Relaxed structures from a DFT study of AlHI adsorbed on Mo(110)

They can include metastable forms and reference structures, such as a clean host or a free molecule. Learned potentials proposed many of the starting structures, and made any amorphous part.

A slab (AlHIMo64), relaxed in rev-vdW-DF2 with the first 32 atoms held:
67
Lattice="10.9074 0 0 -3.6358 10.2836 0 0 0 25" pbc="T T F"
Mo 0 0 6
Mo 2.727 0 6
Mo 5.454 0 6
Mo 8.181 0 6
Mo -0.909 2.571 6
Mo 1.818 2.571 6
Mo 4.545 2.571 6
Mo 7.272 2.571 6
Mo -1.818 5.142 6
Mo 0.909 5.142 6
Mo 3.636 5.142 6
Mo 6.363 5.142 6
Mo -2.727 7.713 6
Mo 0 7.713 6
Mo 2.727 7.713 6
Mo 5.454 7.713 6
Mo 0.909 1.285 8.226
Mo 3.636 1.285 8.226
Mo 6.363 1.285 8.226
Mo 9.089 1.285 8.226
Mo 0 3.856 8.226
Mo 2.727 3.856 8.226
Mo 5.454 3.856 8.226
Mo 8.181 3.856 8.226
Mo -0.909 6.427 8.226
Mo 1.818 6.427 8.226
Mo 4.545 6.427 8.226
Mo 7.272 6.427 8.226
Mo -1.818 8.998 8.226
Mo 0.909 8.998 8.226
Mo 3.636 8.998 8.226
Mo 6.363 8.998 8.226
Mo -0.894 2.581 10.445
Mo 7.281 2.584 10.45
Mo 2.723 7.695 10.446
Mo 1.809 10.271 10.449
Mo 0 -0.001 10.46
Mo 2.724 0.004 10.466
Mo 8.174 0.005 10.457
Mo 1.822 2.569 10.46
Mo 4.552 2.566 10.476
Mo 0.91 5.141 10.461
Mo 3.639 5.139 10.46
Mo 6.358 5.143 10.466
Mo 9.087 5.143 10.471
Mo -0.002 7.714 10.471
Mo 5.455 7.713 10.46
Mo 8.176 7.716 10.476
Mo 0.919 1.277 12.615
Mo 3.607 1.29 12.613
Mo 9.129 1.296 12.58
Mo -0.008 3.849 12.592
Mo 2.714 3.865 12.6
Mo 5.44 3.882 12.613
Mo 8.166 3.863 12.602
Mo -0.899 6.42 12.614
Mo 1.822 6.437 12.593
Mo 4.556 6.421 12.615
Mo 7.269 6.441 12.603
Mo -1.832 8.996 12.603
Mo 0.898 9.009 12.601
Mo 3.639 8.958 12.58
Mo 6.337 9.016 12.646
Mo 6.326 1.31 12.685
H 6.138 1.441 14.489
Al 7.665 0.367 14.699
I 8.025 0.102 17.147

A slab (AlHIMo64), relaxed in rev-vdW-DF2 with the first 32 atoms held:
67
Lattice="10.9074 0 0 -3.6358 10.2836 0 0 0 25" pbc="T T F"
Mo 0 0 6
Mo 2.727 0 6
Mo 5.454 0 6
Mo 8.181 0 6
Mo -0.909 2.571 6
Mo 1.818 2.571 6
Mo 4.545 2.571 6
Mo 7.272 2.571 6
Mo -1.818 5.142 6
Mo 0.909 5.142 6
Mo 3.636 5.142 6
Mo 6.363 5.142 6
Mo -2.727 7.713 6
Mo 0 7.713 6
Mo 2.727 7.713 6
Mo 5.454 7.713 6
Mo 0.909 1.285 8.226
Mo 3.636 1.285 8.226
Mo 6.363 1.285 8.226
Mo 9.089 1.285 8.226
Mo 0 3.856 8.226
Mo 2.727 3.856 8.226
Mo 5.454 3.856 8.226
Mo 8.181 3.856 8.226
Mo -0.909 6.427 8.226
Mo 1.818 6.427 8.226
Mo 4.545 6.427 8.226
Mo 7.272 6.427 8.226
Mo -1.818 8.998 8.226
Mo 0.909 8.998 8.226
Mo 3.636 8.998 8.226
Mo 6.363 8.998 8.226
Mo 0.009 0.018 10.439
Mo 2.739 0.018 10.435
Mo 3.616 5.129 10.437
Mo 0.012 7.719 10.45
Mo -0.908 2.568 10.46
Mo 1.815 2.574 10.464
Mo 4.553 2.574 10.465
Mo 7.271 2.569 10.459
Mo 0.905 5.145 10.46
Mo 6.35 5.144 10.469
Mo 9.082 5.141 10.464
Mo 2.73 7.71 10.465
Mo 5.46 7.714 10.472
Mo 8.165 7.706 10.472
Mo 1.828 10.278 10.466
Mo 4.551 10.276 10.476
Mo 0.896 1.291 12.619
Mo 3.626 1.282 12.587
Mo 6.364 1.284 12.614
Mo 9.089 1.281 12.602
Mo -0.001 3.845 12.609
Mo 2.731 3.848 12.594
Mo 5.458 3.845 12.594
Mo 8.185 3.845 12.607
Mo -0.889 6.389 12.629
Mo 1.801 6.422 12.608
Mo 4.506 6.416 12.595
Mo 0.911 8.969 12.624
Mo 3.579 9.032 12.624
Mo -1.804 9.064 12.56
Mo 7.311 6.38 12.686
Mo 6.372 9.026 12.661
Al -2.039 7.641 14.742
I 5.72 7.367 14.932
H -2.127 7.736 16.332

A slab (AlHIMo64), relaxed in rev-vdW-DF2 with the first 32 atoms held:
67
Lattice="10.9074 0 0 -3.6358 10.2836 0 0 0 25" pbc="T T F"
Mo 0 0 6
Mo 2.727 0 6
Mo 5.454 0 6
Mo 8.181 0 6
Mo -0.909 2.571 6
Mo 1.818 2.571 6
Mo 4.545 2.571 6
Mo 7.272 2.571 6
Mo -1.818 5.142 6
Mo 0.909 5.142 6
Mo 3.636 5.142 6
Mo 6.363 5.142 6
Mo -2.727 7.713 6
Mo 0 7.713 6
Mo 2.727 7.713 6
Mo 5.454 7.713 6
Mo 0.909 1.285 8.226
Mo 3.636 1.285 8.226
Mo 6.363 1.285 8.226
Mo 9.089 1.285 8.226
Mo 0 3.856 8.226
Mo 2.727 3.856 8.226
Mo 5.454 3.856 8.226
Mo 8.181 3.856 8.226
Mo -0.909 6.427 8.226
Mo 1.818 6.427 8.226
Mo 4.545 6.427 8.226
Mo 7.272 6.427 8.226
Mo -1.818 8.998 8.226
Mo 0.909 8.998 8.226
Mo 3.636 8.998 8.226
Mo 6.363 8.998 8.226
Mo 3.647 5.154 10.439
Mo 7.259 10.27 10.44
Mo 5.447 0.003 10.476
Mo 8.176 0.001 10.463
Mo 1.816 2.572 10.454
Mo 4.55 2.572 10.462
Mo 7.268 2.572 10.461
Mo 9.989 2.575 10.459
Mo -1.812 5.14 10.472
Mo 6.369 5.139 10.466
Mo 0.907 5.15 10.459
Mo 0.003 7.713 10.464
Mo 2.73 7.713 10.459
Mo 5.455 7.713 10.46
Mo 8.178 7.709 10.463
Mo -0.909 10.278 10.466
Mo 0.856 1.272 12.585
Mo 6.367 1.279 12.602
Mo 9.067 1.309 12.611
Mo 5.462 3.832 12.614
Mo 2.75 3.889 12.584
Mo 8.182 3.857 12.608
Mo -0.891 6.414 12.601
Mo 1.797 6.438 12.615
Mo 4.547 6.417 12.589
Mo 7.261 6.447 12.603
Mo -1.823 9.016 12.625
Mo 0.941 8.982 12.612
Mo 3.647 8.991 12.605
Mo 6.374 9.008 12.599
Mo 3.588 1.315 12.687
Mo 0.009 3.852 12.659
H -0.331 9.874 13.729
Al 1.789 2.614 14.657
I 1.77 2.521 17.15

A slab (AlHIMo64), relaxed in rev-vdW-DF2 with the first 32 atoms held:
67
Lattice="10.9074 0 0 -3.6358 10.2836 0 0 0 25" pbc="T T F"
Mo 0 0 6
Mo 2.727 0 6
Mo 5.454 0 6
Mo 8.181 0 6
Mo -0.909 2.571 6
Mo 1.818 2.571 6
Mo 4.545 2.571 6
Mo 7.272 2.571 6
Mo -1.818 5.142 6
Mo 0.909 5.142 6
Mo 3.636 5.142 6
Mo 6.363 5.142 6
Mo -2.727 7.713 6
Mo 0 7.713 6
Mo 2.727 7.713 6
Mo 5.454 7.713 6
Mo 0.909 1.285 8.226
Mo 3.636 1.285 8.226
Mo 6.363 1.285 8.226
Mo 9.089 1.285 8.226
Mo 0 3.856 8.226
Mo 2.727 3.856 8.226
Mo 5.454 3.856 8.226
Mo 8.181 3.856 8.226
Mo -0.909 6.427 8.226
Mo 1.818 6.427 8.226
Mo 4.545 6.427 8.226
Mo 7.272 6.427 8.226
Mo -1.818 8.998 8.226
Mo 0.909 8.998 8.226
Mo 3.636 8.998 8.226
Mo 6.363 8.998 8.226
Mo 1.804 2.562 10.446
Mo -2.714 7.727 10.444
Mo 5.467 7.724 10.45
Mo 5.455 0 10.461
Mo 10.903 0.006 10.468
Mo 4.536 2.571 10.471
Mo 7.263 2.563 10.46
Mo 9.995 2.573 10.46
Mo 0.912 5.137 10.464
Mo 3.64 5.141 10.475
Mo 6.354 5.134 10.473
Mo -1.821 5.15 10.457
Mo 0.008 7.705 10.466
Mo 2.727 7.71 10.46
Mo -0.904 10.282 10.472
Mo 4.546 10.278 10.457
Mo 0.911 1.287 12.601
Mo 3.635 1.268 12.596
Mo 6.364 1.269 12.601
Mo 9.094 1.259 12.613
Mo 2.693 3.85 12.613
Mo 8.22 3.801 12.63
Mo -0.001 3.853 12.61
Mo -0.904 6.413 12.607
Mo 1.761 6.454 12.621
Mo 4.486 6.461 12.614
Mo 7.284 6.49 12.627
Mo -1.813 9.006 12.588
Mo 0.915 8.99 12.615
Mo 3.633 8.99 12.604
Mo 6.355 9.03 12.61
Mo 5.481 3.797 12.655
H 6.775 6.692 14.414
Al 7.118 4.936 14.721
I 4.041 4.861 14.962

A slab (AlHIMo64), relaxed in rev-vdW-DF2 with the first 32 atoms held:
67
Lattice="10.9074 0 0 -3.6358 10.2836 0 0 0 25" pbc="T T F"
Mo 0 0 6
Mo 2.727 0 6
Mo 5.454 0 6
Mo 8.181 0 6
Mo -0.909 2.571 6
Mo 1.818 2.571 6
Mo 4.545 2.571 6
Mo 7.272 2.571 6
Mo -1.818 5.142 6
Mo 0.909 5.142 6
Mo 3.636 5.142 6
Mo 6.363 5.142 6
Mo -2.727 7.713 6
Mo 0 7.713 6
Mo 2.727 7.713 6
Mo 5.454 7.713 6
Mo 0.909 1.285 8.226
Mo 3.636 1.285 8.226
Mo 6.363 1.285 8.226
Mo 9.089 1.285 8.226
Mo 0 3.856 8.226
Mo 2.727 3.856 8.226
Mo 5.454 3.856 8.226
Mo 8.181 3.856 8.226
Mo -0.909 6.427 8.226
Mo 1.818 6.427 8.226
Mo 4.545 6.427 8.226
Mo 7.272 6.427 8.226
Mo -1.818 8.998 8.226
Mo 0.909 8.998 8.226
Mo 3.636 8.998 8.226
Mo 6.363 8.998 8.226
Mo 2.748 0.022 10.432
Mo 6.35 5.115 10.434
Mo 0.006 0.008 10.457
Mo 1.809 2.578 10.469
Mo 4.544 2.572 10.459
Mo 7.28 2.566 10.464
Mo 9.995 2.571 10.464
Mo -1.816 5.141 10.461
Mo 3.626 5.147 10.469
Mo 0.891 5.154 10.484
Mo -2.727 7.712 10.457
Mo 0.002 7.711 10.46
Mo 2.725 7.716 10.464
Mo 5.447 7.704 10.456
Mo 1.826 10.278 10.464
Mo 4.56 10.273 10.482
Mo 7.238 6.343 12.527
Mo -1.746 9.061 12.524
Mo 0.888 1.311 12.61
Mo 3.633 1.287 12.584
Mo 6.346 1.297 12.603
Mo 9.093 1.295 12.62
Mo 2.737 3.849 12.614
Mo 8.184 3.839 12.612
Mo -0.012 3.863 12.604
Mo 5.452 3.859 12.585
Mo 1.806 6.436 12.604
Mo 4.514 6.438 12.609
Mo 0.927 9.001 12.613
Mo 3.626 8.991 12.62
Mo -0.929 6.44 12.744
Mo 6.323 9.021 12.745
Al 7.879 7.948 14.528
H 6.328 9.015 14.608
I -1.166 6.553 15.758
